Relaxed crystal structures

LiCoAs (Pnma), relaxed in r2SCAN:
{"group": "Pnma", "cell": {"a": 6.481, "b": 3.772, "c": 6.638}, "sites": [["Co", "4c", 0.1326, 0.25, 0.0505], ["Li", "4c", 0.0096, 0.25, 0.6669], ["As", "4c", 0.2846, 0.25, 0.3693]]}

LiTiAs (Pnma), relaxed in r2SCAN:
{"group": "Pnma", "cell": {"a": 6.481, "b": 3.594, "c": 7.633}, "sites": [["Li", "4c", 0.1327, 0.25, 0.0554], ["Ti", "4c", 0.0403, 0.25, 0.654], ["As", "4c", 0.2564, 0.25, 0.3574]]}

LiScAs (Pnma), relaxed in r2SCAN:
{"group": "Pnma", "cell": {"a": 6.748, "b": 3.865, "c": 7.933}, "sites": [["Li", "4c", 0.1358, 0.25, 0.0573], ["Sc", "4c", 0.0381, 0.25, 0.6687], ["As", "4c", 0.2589, 0.25, 0.3684]]}

LiScAs (Pnma), no spin, relaxed in r2SCAN:
{"group": "Pnma", "cell": {"a": 6.652, "b": 3.885, "c": 7.944}, "sites": [["Li", "4c", 0.1338, 0.25, 0.0574], ["Sc", "4c", 0.0418, 0.25, 0.6755], ["As", "4c", 0.2538, 0.25, 0.3731]]}

Li2As (Pnma), relaxed in r2SCAN:
{"group": "Pnma", "cell": {"a": 7.365, "b": 2.954, "c": 8.476}, "sites": [["Li", "4c", 0.1114, 0.25, 0.0984], ["Li", "4c", 0.0586, 0.25, 0.6475], ["As", "4c", 0.2539, 0.25, 0.3741]]}

LiZrAs (Pnma), relaxed in r2SCAN:
{"group": "Pnma", "cell": {"a": 6.77, "b": 3.763, "c": 7.95}, "sites": [["Li", "4c", 0.1367, 0.25, 0.0584], ["Zr", "4c", 0.0352, 0.25, 0.6611], ["As", "4c", 0.266, 0.25, 0.3642]]}

LiNiAs (Pnma), relaxed in r2SCAN:
{"group": "Pnma", "cell": {"a": 7.876, "b": 3.952, "c": 5.674}, "sites": [["Ni", "4c", 0.1251, 0.25, 0.0216], ["Li", "4c", 0.1097, 0.25, 0.5278], ["As", "4c", 0.3629, 0.25, 0.2917]]}

Li2As (Pnma), relaxed in r2SCAN:
{"group": "Pnma", "cell": {"a": 5.62, "b": 4.291, "c": 7.855}, "sites": [["Li", "4c", 0.1611, 0.25, -0.0007], ["Li", "4c", 0.0905, 0.25, 0.6556], ["As", "4c", 0.2335, 0.25, 0.3136]]}

LiVAs (Pnma), relaxed in r2SCAN:
{"group": "Pnma", "cell": {"a": 6.306, "b": 3.678, "c": 7.632}, "sites": [["Li", "4c", 0.1285, 0.25, 0.0563], ["V", "4c", 0.0558, 0.25, 0.671], ["As", "4c", 0.2424, 0.25, 0.3656]]}

LiNbAs (Pnma), relaxed in r2SCAN:
{"group": "Pnma", "cell": {"a": 6.36, "b": 3.62, "c": 7.906}, "sites": [["Li", "4c", 0.125, 0.25, 0.0542], ["Nb", "4c", 0.0463, 0.25, 0.6569], ["As", "4c", 0.2483, 0.25, 0.3571]]}
